Relaxed surfaces of ZnCu2Pt6 (P-31m)

Miller indices refer to the conventional cell with roughly a = 4.7 Å, c = 6.7 Å. A slab's termination, or an adsorbate's site, needn't be the most stable one. Unless it was free, the lattice is the bulk crystal's, which may come from another functional.

A (0001) slab (4 Cu, 12 Pt and 2 Zn atoms), relaxed in r2SCAN:
18
Lattice="4.7401 0 0 -2.3701 4.1051 0 0 0 25.0538" pbc="T T F"
Pt 3.16 0 7.131
Pt 0.79 1.368 7.131
Pt -1.58 2.737 7.131
Zn 0 0 9.214
Cu 2.37 1.368 9.215
Cu 0 2.737 9.215
Pt 1.583 0 11.314
Pt -0.791 1.371 11.314
Pt 1.579 2.735 11.314
Pt 3.158 0 13.739
Pt 0.791 1.371 13.739
Pt -1.579 2.735 13.739
Zn 0 0 15.84
Cu 2.37 1.368 15.839
Cu 0 2.737 15.839
Pt 1.58 0 17.923
Pt -0.79 1.368 17.923
Pt 1.58 2.737 17.923
